Relaxed point defects in SiGeZn2Ag2Li2O8 (P1)

Each is one defect in a periodic cell, named by the atoms that it adds and removes. Nearby atoms may have rearranged, and its site needn't be the most stable one. Unless it was free, the lattice is the bulk crystal's, which may come from another functional.

O in place of one Ge atom (Ag8Ge3Li8O33Si4Zn8, charge +2), loosely relaxed in r2SCAN:
64
Lattice="6.7942 5.3114 5.2354 -6.8047 5.3234 -5.2341 -6.8178 -5.31 5.2409" pbc="T T T"
O -5.978 4.081 -3.556
Li -4.247 3.585 -2.723
Zn -7.643 3.615 -2.63
O -2.616 0.989 -0.762
O -9.364 1.395 -0.819
O -7.229 3.573 -0.711
O -4.553 3.627 -0.626
O -2.564 7.109 -0.568
Ag -2.586 4.82 -0.317
O -5.96 5.912 -0.261
O -12.685 0.669 -0.194
O -5.955 0.678 -0.222
Zn -11.082 1.786 -0.061
Li -7.649 1.771 -0.071
Zn -4.267 1.762 0.023
Li -0.882 1.756 0.012
Si -5.938 4.281 -0.004
Zn -4.395 7.023 0.023
Li -0.726 7.098 0.044
O -6.007 3.965 1.612
O 0.826 4.02 1.565
O -6.012 -1.214 1.676
O -9.363 -1.005 1.691
O -8.245 1.848 1.893
O -1.136 1.76 1.95
O -10.589 1.856 1.929
O -1.157 7.06 1.942
O -4.031 1.74 1.971
O -4.052 7.018 1.982
O -2.542 -0.776 2.253
O -9.402 1.245 2.415
Zn -7.741 -1.652 2.528
Li -4.336 -1.733 2.592
Ag -6.163 1.014 2.63
Ge -2.577 0.966 2.625
Ag 0.965 0.988 2.644
Li -4.362 3.529 2.6
Zn -0.764 3.57 2.567
Zn -7.641 3.685 2.618
Li 2.507 3.654 2.611
O -2.545 4.523 2.685
Ag 0.802 6.242 2.702
Ge -2.584 6.336 2.685
O -2.585 1.248 4.394
O -4.753 -1.751 4.514
O -7.42 -1.59 4.517
O 2.072 3.608 4.599
O -7.239 3.674 4.569
O -0.501 3.651 4.593
O -4.644 3.592 4.658
O -5.949 0.642 4.934
Ag -2.567 4.172 4.922
Ag 4.22 3.955 5.031
Ag -2.587 -1.082 5.17
Si -6.032 -0.985 5.187
Zn -4.293 1.66 5.26
Li -0.851 1.676 5.282
Si -5.944 4.368 5.322
Si 0.803 4.38 5.309
O -4.029 1.712 7.219
O -1.165 1.739 7.254
O -2.557 -0.785 7.52
Ge -2.598 0.946 7.92
Ag 0.77 0.894 7.955

O in place of one Ge atom (Ag8Ge3Li8O33Si4Zn8, charge -2), loosely relaxed in r2SCAN:
64
Lattice="6.7942 5.3114 5.2354 -6.8047 5.3234 -5.2341 -6.8178 -5.31 5.2409" pbc="T T T"
O -5.98 4.083 -3.583
Li -4.414 3.391 -2.654
Zn -7.631 3.668 -2.6
Ag -2.639 5.026 -1.2
O -9.334 1.112 -1.072
O -2.568 1.378 -0.837
O -4.772 3.508 -0.715
O -7.371 3.684 -0.659
Zn -10.978 1.702 -0.285
O -5.956 5.925 -0.317
O -12.689 0.622 -0.207
O -5.903 0.609 -0.213
Li -7.724 1.757 -0.241
Zn -4.275 1.798 0.044
Si -6 4.304 -0.016
Li -0.84 1.795 0.059
Zn -4.389 7.063 0.149
Li -0.795 7.068 0.153
O -2.572 6.454 0.284
O -5.95 -1.259 1.636
O -5.988 4.024 1.606
O 0.85 3.972 1.586
O -10.596 2.098 1.68
O -8.137 2.078 1.689
O -4.043 1.718 1.992
O -1.082 1.718 2.007
O -1.003 7.146 2.099
O -2.548 4.475 2.241
O -4.143 7.141 2.153
O -9.419 -1.503 2.308
O -2.551 -0.749 2.323
O -9.379 1.497 2.29
Ge -2.567 6.259 2.265
Zn -7.554 -1.829 2.579
Li -4.288 -1.685 2.642
Ag -6.313 0.988 2.614
Ag 1.209 1.004 2.613
Li -4.252 3.586 2.612
Zn -0.857 3.617 2.591
Ge -2.563 0.999 2.658
Li 2.553 3.674 2.651
Zn -7.641 3.754 2.654
Ag 0.803 6.047 2.739
O -2.597 1.254 4.41
O -7.195 -1.832 4.515
O -0.464 3.598 4.549
O -4.589 -1.714 4.558
O -4.696 3.549 4.573
O 2.139 3.535 4.588
O -7.297 3.617 4.596
O -5.953 0.562 4.897
Si -5.948 -1.065 5.203
Zn -4.336 1.716 5.169
Li -0.857 1.755 5.161
Si 0.833 4.291 5.25
Ag 4.211 4.377 5.236
Si -5.959 4.305 5.273
Ag -2.594 -0.998 5.425
Ag -2.572 4.661 5.548
O -4.119 1.589 7.109
O -1.114 1.618 7.057
O -2.57 -0.671 7.756
Ge -2.599 1.123 7.878
Ag 0.75 0.843 7.993

O in place of one Ge atom (Ag8Ge3Li8O33Si4Zn8, charge -4), loosely relaxed in r2SCAN:
64
Lattice="6.7942 5.3114 5.2354 -6.8047 5.3234 -5.2341 -6.8178 -5.31 5.2409" pbc="T T T"
O -5.94 3.953 -3.669
Li -4.281 3.565 -2.64
Zn -7.591 3.737 -2.599
O -3.826 6.45 -2.274
Ag -2.328 5.024 -1.23
O -9.443 1.248 -1.089
O -2.58 1.332 -0.843
O -4.718 3.562 -0.678
O -7.304 3.731 -0.676
O -5.868 0.608 -0.277
Li -7.661 1.8 -0.28
Zn -4.185 7 -0.275
O -12.787 0.572 -0.247
O -5.933 5.964 -0.241
Zn -11.006 1.675 -0.036
Li -0.833 1.768 -0.012
Si -5.958 4.35 0.032
Zn -4.292 1.809 0.05
Li -0.685 7.099 0.219
O -2.394 6.41 0.295
Ag -9.261 -0.282 0.489
O -8.021 1.883 1.506
O -5.889 -1.258 1.607
O -5.974 4.085 1.644
O 0.753 4.161 1.592
O -1.229 1.86 1.883
O -4.09 7.253 1.927
O -4.097 1.74 1.995
O -9.277 -1.471 2.25
Ge -2.584 6.334 2.233
O -0.994 7.195 2.186
O -2.526 -0.701 2.31
O -2.585 4.545 2.293
Zn -7.449 -1.923 2.531
Zn -7.7 3.421 2.534
Li -4.268 -1.684 2.641
Ge -2.615 1.047 2.634
Li -4.283 3.606 2.595
Zn -0.887 3.704 2.617
Li 2.472 3.686 2.644
Ag 0.609 0.831 2.659
Ag 0.909 6.234 2.724
Ag -6.688 0.908 2.802
O -2.53 1.258 4.389
O -7.118 -1.861 4.496
O -4.688 3.548 4.507
O -7.304 3.564 4.531
O -0.424 3.598 4.546
O 2.188 3.601 4.547
O -4.559 -1.722 4.616
O -5.855 0.576 4.846
Si -5.919 -1.038 5.212
Zn -4.249 1.773 5.159
Li -0.798 1.753 5.213
Si -5.972 4.26 5.197
Si 0.884 4.302 5.23
Ag 4.263 4.256 5.229
Ag -2.535 -1.156 5.431
O -4.419 -3.243 7.066
O -1.044 1.523 7.118
O -3.998 1.62 7.082
O -2.574 -0.765 7.737
Ge -2.545 1.01 7.884
Ag 0.99 0.88 7.968

O in place of one Ge atom (Ag8Ge3Li8O33Si4Zn8, charge +1, atomic moments summing to 2.8 μB), loosely relaxed in r2SCAN:
64
Lattice="6.7942 5.3114 5.2354 -6.8047 5.3234 -5.2341 -6.8178 -5.31 5.2409" pbc="T T T"
O -5.976 4.077 -3.57
Li -4.302 3.545 -2.685
Zn -7.639 3.635 -2.629
O -2.593 1.125 -0.776
O -9.363 1.325 -0.848
O -7.246 3.581 -0.706
O -4.594 3.602 -0.633
O -2.555 6.968 -0.52
Ag -2.595 4.684 -0.354
O -5.957 5.914 -0.273
O -12.687 0.652 -0.203
O -5.961 0.655 -0.212
Zn -11.081 1.772 -0.117
Li -7.655 1.763 -0.114
Zn -4.274 1.744 0.031
Li -0.872 1.751 0.03
Si -5.954 4.285 -0.004
Zn -4.384 7.022 0.04
Li -0.738 7.078 0.057
O -6.009 3.983 1.615
O 0.832 4.002 1.586
O -5.996 -1.237 1.666
O -8.24 1.938 1.787
O -9.388 -1.028 1.923
O -10.572 1.959 1.854
O -4.038 1.745 1.977
O -1.131 1.767 1.965
O -4.05 7.066 1.994
O -1.141 7.097 1.954
O -2.544 -0.758 2.266
O -9.393 1.329 2.298
O -2.549 4.548 2.482
Zn -7.674 -1.702 2.567
Li -4.321 -1.712 2.598
Ag -6.183 1.012 2.632
Ge -2.577 0.984 2.634
Ag 0.987 0.995 2.632
Li -4.325 3.555 2.602
Zn -0.805 3.604 2.578
Zn -7.641 3.709 2.628
Li 2.518 3.676 2.639
Ge -2.577 6.326 2.634
Ag 0.797 6.201 2.716
O -2.59 1.251 4.397
O -4.742 -1.75 4.514
O -7.388 -1.646 4.548
O -4.662 3.568 4.632
O -0.499 3.627 4.589
O 2.092 3.595 4.601
O -7.258 3.663 4.572
O -5.96 0.62 4.938
Ag 4.226 3.944 5.101
Ag -2.586 4.216 5.064
Ag -2.589 -1.061 5.232
Si -6.019 -1.004 5.21
Zn -4.302 1.675 5.244
Li -0.856 1.701 5.249
Si -5.947 4.344 5.301
Si 0.804 4.347 5.293
O -4.043 1.709 7.199
O -1.169 1.735 7.197
O -2.563 -0.758 7.583
Ag 0.773 0.895 7.95
Ge -2.599 0.988 7.921

O in place of one Ge atom (Ag8Ge3Li8O33Si4Zn8, charge -1, atomic moments summing to 0.9 μB), loosely relaxed in r2SCAN:
64
Lattice="6.7942 5.3114 5.2354 -6.8047 5.3234 -5.2341 -6.8178 -5.31 5.2409" pbc="T T T"
O -5.971 4.092 -3.572
Li -4.413 3.374 -2.661
Zn -7.631 3.679 -2.606
Ag -2.659 4.999 -1.177
O -9.357 1.109 -1.043
O -2.564 1.34 -0.836
O -4.676 3.586 -0.685
O -7.309 3.661 -0.674
Zn -11.019 1.741 -0.323
Li -7.692 1.756 -0.268
O -5.951 5.941 -0.304
O -12.701 0.636 -0.204
O -5.9 0.644 -0.214
Zn -4.258 1.81 0.037
Si -5.971 4.319 -0.007
Li -0.854 1.81 0.068
Zn -4.422 7.107 0.182
Li -0.786 7.08 0.17
O -2.605 6.455 0.263
O -5.965 -1.233 1.641
O -5.988 4.012 1.612
O 0.844 3.972 1.591
O -10.561 2.031 1.686
O -8.141 2.017 1.684
O -9.36 1.275 2.048
O -4.028 1.737 1.986
O -1.082 1.738 2.021
O -1.023 7.15 2.102
O -2.552 4.487 2.225
O -4.144 7.157 2.171
O -9.405 -1.448 2.333
O -2.547 -0.741 2.315
Ge -2.575 6.265 2.294
Zn -7.534 -1.869 2.584
Li -4.296 -1.656 2.638
Ag -6.232 1.021 2.618
Ag 1.166 1.013 2.61
Li -4.235 3.596 2.614
Zn -0.861 3.634 2.6
Li 2.544 3.648 2.645
Ge -2.56 1.005 2.663
Zn -7.634 3.702 2.66
Ag 0.804 6.068 2.726
O -2.603 1.235 4.419
O -7.28 -1.74 4.535
O -4.645 -1.691 4.543
O 2.096 3.55 4.578
O -7.258 3.602 4.593
O -4.638 3.584 4.625
O -0.518 3.655 4.582
O -5.979 0.601 4.924
Si -5.982 -1.027 5.215
Zn -4.333 1.714 5.182
Li -0.87 1.751 5.168
Ag 4.217 4.3 5.234
Si -5.942 4.319 5.285
Si 0.812 4.328 5.256
Ag -2.58 -1.041 5.37
Ag -2.57 4.626 5.542
O -4.094 1.587 7.126
O -1.13 1.615 7.072
O -2.562 -0.732 7.728
Ge -2.595 1.047 7.886
Ag 0.745 0.824 7.983

O in place of one Ge atom (Ag8Ge3Li8O33Si4Zn8, charge -3, atomic moments summing to 0.9 μB), loosely relaxed in r2SCAN:
64
Lattice="6.7942 5.3114 5.2354 -6.8047 5.3234 -5.2341 -6.8178 -5.31 5.2409" pbc="T T T"
O -5.954 3.992 -3.633
Li -4.264 3.569 -2.639
Zn -7.591 3.677 -2.588
O -4.106 6.325 -2.39
Ag -2.306 5.33 -1.493
O -9.363 1.263 -1.13
O -2.577 1.299 -0.816
O -4.681 3.589 -0.67
O -7.288 3.676 -0.667
O -5.849 0.601 -0.277
O -5.974 5.951 -0.258
O -12.745 0.61 -0.201
Li -7.633 1.769 -0.161
Zn -10.985 1.62 -0.127
Zn -4.328 7.026 -0.073
Li -0.878 1.818 -0.008
Si -5.952 4.332 0.025
Zn -4.281 1.824 0.051
O -2.479 6.501 0.19
Li -0.704 7.123 0.155
O -5.883 -1.286 1.599
O -7.975 1.816 1.643
O 0.791 4.042 1.621
O -5.97 4.082 1.64
O -10.808 2.022 1.811
O -1.275 1.853 1.892
O -4.116 1.722 2.007
O -4.112 7.203 1.976
O -0.978 7.167 2.066
O -9.264 -1.341 2.184
O -2.578 4.551 2.229
Ge -2.567 6.332 2.212
O -2.53 -0.731 2.35
Zn -7.464 -1.878 2.551
Ag 0.545 0.956 2.622
Zn -7.689 3.43 2.554
Li -4.286 3.607 2.598
Zn -0.898 3.705 2.618
Li 2.505 3.652 2.642
Li -4.276 -1.711 2.659
Ge -2.644 1.018 2.658
Ag 0.885 6.171 2.716
Ag -6.487 0.929 2.823
O -2.55 1.253 4.411
O -7.187 -1.773 4.515
O -7.29 3.619 4.539
O -4.672 3.569 4.548
O -0.439 3.602 4.546
O 2.17 3.562 4.532
O -4.585 -1.786 4.629
O -5.816 0.558 4.93
Si -5.919 -1.063 5.241
Zn -4.244 1.79 5.222
Li -0.836 1.757 5.237
Si -5.962 4.288 5.235
Si 0.88 4.298 5.226
Ag 4.248 4.226 5.259
Ag -2.535 -1.129 5.388
Ag -2.459 4.906 5.519
O -1.078 1.579 7.146
O -3.999 1.678 7.152
O -2.576 -0.77 7.699
Ge -2.555 0.992 7.911
Ag 0.906 0.842 7.983

Li in place of one O atom (Ag8Ge4Li9O31Si4Zn8, charge +1), loosely relaxed in r2SCAN:
64
Lattice="6.7942 5.3114 5.2354 -6.8047 5.3234 -5.2341 -6.8178 -5.31 5.2409" pbc="T T T"
O -5.941 3.939 -3.677
Li -4.207 3.52 -2.682
Zn -7.65 3.678 -2.647
O -2.46 1.215 -0.991
O -9.351 1.298 -0.828
O -4.668 3.514 -0.766
O -2.574 6.621 -0.818
O -7.309 3.653 -0.685
O -12.688 0.612 -0.266
O -5.846 0.646 -0.281
O -5.87 5.915 -0.344
Zn -4.146 1.709 -0.093
Si -5.922 4.292 -0.052
Li -0.796 1.727 -0.043
Zn -11.073 1.772 -0.014
Li -7.637 1.778 0.028
Ag -2.572 4.263 -0.036
Li -0.818 7.08 -0.023
Zn -4.28 7.031 0.065
O -5.952 -1.183 1.634
O -5.902 4.049 1.567
O 0.784 4.082 1.613
O -3.953 1.798 1.867
O -1.131 1.838 1.908
O -8.011 1.895 1.939
O -1.233 7.175 1.867
O -10.86 1.749 1.951
O -4.062 7.13 1.999
O -2.529 -0.726 2.228
O -9.33 -0.694 2.349
O -2.571 4.625 2.296
Li -4.274 -1.669 2.643
Zn -7.609 -1.639 2.576
Ag 0.731 0.715 2.598
Ge -2.548 1.007 2.598
Li -4.273 3.6 2.552
Zn -7.568 3.707 2.56
Zn -0.89 3.679 2.587
Ge -2.605 6.369 2.65
Ag -5.976 1.035 2.655
Ge -9.398 1.054 2.667
Li 1.837 3.055 2.824
Ag 0.667 6.631 2.851
O -2.551 1.204 4.367
O -7.245 -1.729 4.515
O -7.255 3.625 4.481
O -4.632 3.577 4.505
O -0.441 3.664 4.517
O 2.14 3.544 4.59
O -4.561 -1.667 4.688
O -5.911 0.624 4.986
Li -0.78 1.791 5.134
Ag 4.246 4.254 5.102
Si -5.97 -1.008 5.205
Zn -4.255 1.778 5.15
Si -5.935 4.295 5.194
Ag -2.553 4.298 5.258
Si 0.863 4.343 5.252
Ag -2.307 -0.861 5.759
Li -4.538 -0.135 6.915
O -1.128 1.924 7.029
O -3.977 1.608 7.135
Ge -2.383 0.866 7.717
Ag 0.725 0.92 7.892

Li in place of one O atom (Ag8Ge4Li9O31Si4Zn8, charge +3), loosely relaxed in r2SCAN:
64
Lattice="6.7942 5.3114 5.2354 -6.8047 5.3234 -5.2341 -6.8178 -5.31 5.2409" pbc="T T T"
O -5.866 3.838 -3.628
Zn -7.65 3.624 -2.638
Li -4.254 3.872 -2.556
O -2.523 1.459 -0.854
O -9.4 1.312 -0.787
O -2.559 6.706 -0.807
O -7.241 3.716 -0.679
O -4.624 3.657 -0.713
O -5.91 0.729 -0.38
O -5.861 6.057 -0.4
O -12.635 0.538 -0.231
Si -5.904 4.444 -0.055
Li -7.634 1.808 -0.048
Zn -4.338 1.842 -0.012
Li -0.736 1.822 0.025
Ag -2.503 4.354 -0.024
Li -0.84 7.058 0.048
Zn -11.095 1.774 0.065
Zn -4.242 7.149 0.085
O -5.956 -1.142 1.534
O 0.77 4.048 1.62
O -5.864 4.238 1.579
O -3.991 1.814 1.898
O -8.051 1.93 1.874
O -1.121 1.888 1.903
O -1.248 7.149 1.939
O -4.14 7.157 2.023
O -2.495 -0.705 2.136
O -10.926 1.975 2.053
O -9.376 -0.571 2.31
Li 2.638 4.084 2.259
O -2.668 4.672 2.315
Ag 0.642 0.584 2.516
Ge -2.537 1.025 2.546
Zn -0.995 3.781 2.483
Li -4.314 -1.646 2.587
Zn -7.592 -1.416 2.56
Li -4.237 3.617 2.598
Ag 0.825 6.433 2.552
Ag -5.969 0.948 2.671
Ge -9.456 1.18 2.681
Zn -7.16 3.394 2.653
Ge -2.676 6.411 2.686
Li 1.189 2.794 3.131
O -2.513 1.237 4.316
O -0.336 3.636 4.381
O -7.244 -1.688 4.478
O -7.212 3.591 4.546
O 2.218 3.696 4.487
O -4.617 -1.689 4.643
O -4.582 3.448 4.575
Ag 4.342 4.333 4.939
O -5.95 0.641 4.975
Ag -2.503 -1.069 5.132
Zn -4.227 1.582 5.14
Li -0.796 1.816 5.079
Si -5.974 -0.986 5.238
Si -5.854 4.218 5.249
Ag -2.478 4.282 5.202
Si 0.885 4.43 5.155
O -3.764 0.637 7.016
O -1.204 2.072 7.003
Ge -2.381 1.191 7.916
Ag 0.62 0.99 7.99

Li in place of one O atom (Ag8Ge4Li9O31Si4Zn8, charge +2, atomic moments summing to 0.8 μB), relaxed in r2SCAN:
64
Lattice="6.7942 5.3114 5.2354 -6.8047 5.3234 -5.2341 -6.8178 -5.31 5.2409" pbc="T T T"
O -5.849 3.823 -3.64
Zn -7.634 3.618 -2.635
Li -4.178 3.791 -2.569
O -2.504 1.371 -0.948
O -9.389 1.317 -0.774
O -2.572 6.698 -0.793
O -4.619 3.636 -0.713
O -7.249 3.715 -0.692
O -5.909 0.727 -0.395
O -5.853 6.03 -0.399
O -12.607 0.522 -0.233
Zn -4.251 1.782 -0.098
Li -7.62 1.84 -0.007
Li -0.786 1.792 -0.021
Ag -2.492 4.328 -0.049
Si -5.9 4.411 -0.043
Li -0.82 7.07 0.018
Zn -11.093 1.786 0.076
Zn -4.259 7.144 0.089
O -5.983 -1.105 1.554
O 0.743 4.057 1.626
O -5.906 4.195 1.582
O -3.977 1.78 1.848
O -1.112 1.866 1.896
O -8.067 2.078 1.926
O -1.208 7.121 1.961
O -4.096 7.194 2.027
O -2.483 -0.724 2.139
O -10.927 2.003 2.069
O -9.35 -0.518 2.292
Li 2.605 4.126 2.262
O -2.691 4.671 2.313
Ag 0.671 0.565 2.505
Ge -2.539 1.012 2.54
Zn -1.021 3.761 2.476
Ag 0.901 6.471 2.52
Li -4.32 -1.609 2.614
Zn -7.63 -1.51 2.56
Ag -6.057 1.093 2.639
Li -4.305 3.577 2.575
Zn -7.54 3.826 2.595
Ge -9.436 1.224 2.682
Ge -2.653 6.408 2.7
Li 1.172 2.799 3.146
O -2.513 1.219 4.303
O -0.357 3.643 4.389
O -7.229 -1.707 4.484
O -7.185 3.575 4.52
O 2.19 3.674 4.516
O -4.549 3.43 4.58
O -4.585 -1.673 4.678
O -5.955 0.635 4.957
Ag 4.342 4.318 4.997
Li -0.807 1.814 5.114
Si -5.967 -0.985 5.239
Zn -4.22 1.572 5.185
Si -5.84 4.196 5.225
Ag -2.481 4.261 5.209
Si 0.865 4.434 5.173
Ag -2.439 -0.956 5.371
O -3.798 0.677 7.004
O -1.226 2.03 7.005
Ge -2.218 0.824 7.857
Ag 0.674 1.026 7.951

Li in place of one Si atom (Ag8Ge4Li9O32Si3Zn8, charge -2, atomic moments summing to 0.9 μB), relaxed in r2SCAN:
64
Lattice="6.7942 5.3114 5.2354 -6.8047 5.3234 -5.2341 -6.8178 -5.31 5.2409" pbc="T T T"
O -5.969 4.077 -3.582
Li -4.286 3.625 -2.601
Zn -7.607 3.678 -2.567
O -2.546 6.641 -0.874
O -9.375 1.231 -0.817
O -2.606 1.202 -0.834
O -4.694 3.566 -0.651
O -5.926 0.588 -0.566
O -7.323 3.644 -0.624
O -5.937 5.939 -0.365
O -12.745 0.661 -0.194
Zn -4.347 1.703 -0.05
Zn -11.134 1.91 -0.052
Zn -4.293 6.993 -0.076
Li -7.633 1.758 -0.03
Li -0.842 1.803 -0.03
Ag -2.511 4.196 -0.021
Si -5.982 4.339 0.003
Li -0.861 7.139 0.044
O -5.992 -1.117 1.521
O -5.964 4.156 1.629
O -4.135 1.709 1.923
O -10.699 1.809 1.893
O -1.255 1.814 1.875
O 0.908 3.893 1.894
O -4.006 7.057 1.861
O -7.816 1.758 1.963
O -1.2 7.189 1.98
O -9.349 -0.724 2.297
O -2.516 -0.721 2.299
O -2.587 4.584 2.344
Ag 0.799 6.009 2.26
Li -4.277 -1.739 2.48
Ag 0.836 1.195 2.54
Zn -0.856 3.644 2.532
Zn -7.572 -1.704 2.609
Ge -9.294 1.015 2.616
Ge -2.646 1.02 2.61
Zn -7.558 3.603 2.613
Li -4.351 3.587 2.605
Li 2.588 3.57 2.636
Ge -2.597 6.339 2.661
Ag -5.956 0.56 3.104
O -4.565 -1.778 4.281
O -2.601 1.353 4.354
O -7.449 -1.826 4.46
O -0.495 3.557 4.529
O 2.15 3.525 4.574
O -4.678 3.648 4.562
O -7.286 3.67 4.566
Si 0.823 4.312 5.123
Li -0.842 1.738 5.171
Ag 4.225 4.249 5.234
Ag -2.561 4.264 5.242
Li -5.979 -1.078 5.264
Ag -2.82 -1.003 5.286
O -5.992 0.919 5.255
Zn -4.287 1.794 5.251
Si -5.972 4.35 5.275
O -1.149 1.781 7.079
O -3.956 1.848 7.214
O -2.463 -0.73 7.559
Ge -2.539 1.027 7.878
Ag 0.815 1.083 8.021

Li in place of one Ge atom (Ag8Ge3Li9O32Si4Zn8, charge -2, atomic moments summing to 0.9 μB), loosely relaxed in r2SCAN:
64
Lattice="6.7942 5.3114 5.2354 -6.8047 5.3234 -5.2341 -6.8178 -5.31 5.2409" pbc="T T T"
O -5.952 4.045 -3.639
Zn -7.599 3.677 -2.664
Li -4.311 3.589 -2.581
O -9.397 1.167 -0.98
O -2.58 1.282 -0.792
O -7.313 3.632 -0.717
O -4.715 3.535 -0.629
O -2.54 6.734 -0.65
O -12.744 0.616 -0.306
O -5.911 0.611 -0.306
Ag -2.564 4.572 -0.338
O -6.003 5.927 -0.282
Li -7.649 1.745 -0.09
Zn -4.348 7.008 -0.131
Zn -11.05 1.727 0.019
Zn -4.311 1.724 0.048
Li -0.809 1.744 0.023
Si -6.008 4.307 0.013
Li -0.788 7.064 -0.024
O -5.983 -1.298 1.579
O -6.001 4.098 1.632
O 0.838 4.096 1.61
O -7.961 1.789 1.707
O -10.843 1.822 1.867
O -1.171 1.807 1.95
O -4.034 7.132 1.871
O -1.136 7.162 1.905
O -4.044 1.75 1.993
O -2.518 4.604 2.014
O -2.531 -0.743 2.258
Ge -2.588 6.33 2.488
Zn -7.603 -1.664 2.616
Li -4.315 -1.723 2.567
Ge -2.583 0.992 2.643
Ag 0.943 1.047 2.643
Zn -7.675 3.444 2.56
Li 2.532 3.502 2.567
Li -4.316 3.597 2.581
Zn -0.831 3.649 2.576
O -9.374 -0.913 2.686
Ag -6.266 0.966 2.711
Li -9.377 1.087 2.683
Ag 0.812 6.26 2.655
O -2.569 1.209 4.406
O -4.626 -1.744 4.522
O -7.219 3.588 4.516
O 2.054 3.55 4.506
O -0.587 3.688 4.543
O -7.223 -1.755 4.577
O -4.575 3.622 4.599
O -5.853 0.6 4.927
Ag 4.233 4.03 5.111
Si -5.917 -1.023 5.226
Zn -4.256 1.773 5.223
Li -0.883 1.781 5.229
Si -5.93 4.316 5.22
Si 0.786 4.307 5.205
Ag -2.575 -1.135 5.359
Ag -2.571 4.715 5.736
O -4.002 1.773 7.177
O -1.176 1.795 7.157
O -2.546 -0.729 7.657
Ag 0.81 0.945 7.904
Ge -2.574 1.026 7.922

Ag in place of one O atom (Ag9Ge4Li8O31Si4Zn8, charge +1), loosely relaxed in r2SCAN:
64
Lattice="6.7942 5.3114 5.2354 -6.8047 5.3234 -5.2341 -6.8178 -5.31 5.2409" pbc="T T T"
O -5.948 3.919 -3.711
Li -4.25 3.609 -2.664
Zn -7.606 3.571 -2.644
O -2.498 1.349 -0.955
O -9.378 1.285 -0.784
O -2.531 6.637 -0.809
O -4.631 3.592 -0.73
O -7.261 3.675 -0.703
O -5.849 5.979 -0.376
O -5.897 0.655 -0.311
O -12.672 0.627 -0.232
Zn -4.231 1.749 -0.104
Li -0.775 1.778 -0.056
Ag -2.508 4.252 -0.055
Si -5.908 4.355 -0.057
Zn -11.079 1.804 0.048
Li -7.618 1.788 -0.023
Li -0.79 7.083 0.024
Zn -4.228 7.055 0.074
O -5.973 -1.214 1.584
O -5.917 4.128 1.563
O 0.744 4.053 1.617
O -3.967 1.777 1.857
O -1.118 1.839 1.895
O -7.995 1.861 1.91
O -1.14 7.066 1.968
O -4.009 7.187 1.996
O -10.871 1.854 2.065
O -9.338 -0.678 2.316
O -2.494 -0.733 2.302
O -2.669 4.639 2.302
Li -4.312 3.59 2.544
Zn -7.528 3.666 2.522
Zn -1.002 3.726 2.484
Zn -7.612 -1.658 2.58
Ag 0.682 0.588 2.573
Ge -2.542 1.024 2.589
Ag 0.985 6.261 2.613
Li -4.291 -1.655 2.659
Ag -5.98 0.979 2.653
Ge -9.38 1.053 2.679
Ge -2.601 6.374 2.689
Li 1.285 2.885 3.005
O -2.544 1.298 4.343
O -0.37 3.615 4.403
O -7.211 -1.689 4.502
O -4.636 3.584 4.471
O -7.26 3.652 4.458
O 2.18 3.573 4.573
O -4.564 -1.668 4.661
O -5.918 0.646 4.967
Si -5.93 -0.975 5.241
Zn -4.283 1.764 5.158
Li -0.775 1.8 5.15
Ag -2.52 4.248 5.225
Si -5.925 4.299 5.167
Si 0.86 4.356 5.212
Ag 4.337 4.41 5.248
Ag -2.367 -0.784 5.476
O -3.923 1.902 7.076
O -1.111 1.866 7.059
Ge -2.522 1.016 7.742
Ag -3.38 -1.29 7.812
Ag 0.78 0.981 7.93

Ag in place of one O atom (Ag9Ge4Li8O31Si4Zn8, charge +3), loosely relaxed in r2SCAN:
64
Lattice="6.7942 5.3114 5.2354 -6.8047 5.3234 -5.2341 -6.8178 -5.31 5.2409" pbc="T T T"
O -5.946 4.075 -3.689
Zn -7.596 3.614 -2.757
Li -4.264 3.569 -2.704
O -2.567 1.277 -0.851
O -9.337 1.382 -0.858
O -2.432 6.462 -0.861
O -7.299 3.611 -0.777
O -4.623 3.521 -0.726
O -12.709 0.626 -0.398
O -5.971 0.575 -0.282
Li -0.84 1.739 -0.059
Zn -11.086 1.767 -0.051
Zn -4.285 1.599 -0.029
Li -7.645 1.67 -0.017
Si -5.96 4.002 -0.013
Li -0.74 7.02 -0.04
Ag -2.543 4.199 0.094
Zn -3.751 7.412 0.074
O -5.987 4.036 1.586
O -5.927 -1.303 1.652
O 0.836 4.004 1.653
O -7.953 1.785 1.87
O -3.976 1.77 1.89
O -3.957 7.062 1.944
O -1.143 7.099 1.855
O -10.78 1.695 1.961
O -1.136 1.742 1.991
Ag 0.834 1.046 2.247
O -9.274 -0.804 2.273
O -2.542 -0.778 2.35
O -2.513 4.549 2.436
Ge -9.31 0.938 2.62
Zn -7.66 3.57 2.607
Li -4.259 3.553 2.607
Zn -0.795 3.617 2.649
Li 2.52 3.568 2.594
Ag 0.856 6.244 2.64
Zn -7.549 -1.686 2.681
Li -4.279 -1.714 2.681
Ag -5.974 0.926 2.677
Ge -2.6 0.97 2.66
Ge -2.501 6.309 2.652
O -2.661 1.25 4.404
O -4.685 3.528 4.503
O -7.298 3.605 4.517
O -7.29 -1.768 4.601
O -4.671 -1.75 4.589
O -0.472 3.488 4.627
O 2.153 3.582 4.56
Ag 0.386 1.228 4.912
O -5.989 0.567 4.968
Zn -4.422 1.687 5.193
Si -5.966 4.307 5.158
Ag -2.806 4.565 5.24
Si -5.982 -1.047 5.272
Ag -2.581 -1.025 5.281
Si 0.834 4.275 5.278
Ag 4.345 4.414 5.28
Li -1.764 2.386 5.527
O -3.955 1.782 7.109
O -1.153 1.766 7.193
O -2.556 -0.784 7.6
Ag 0.843 1.024 7.627
Ge -2.595 0.963 7.882
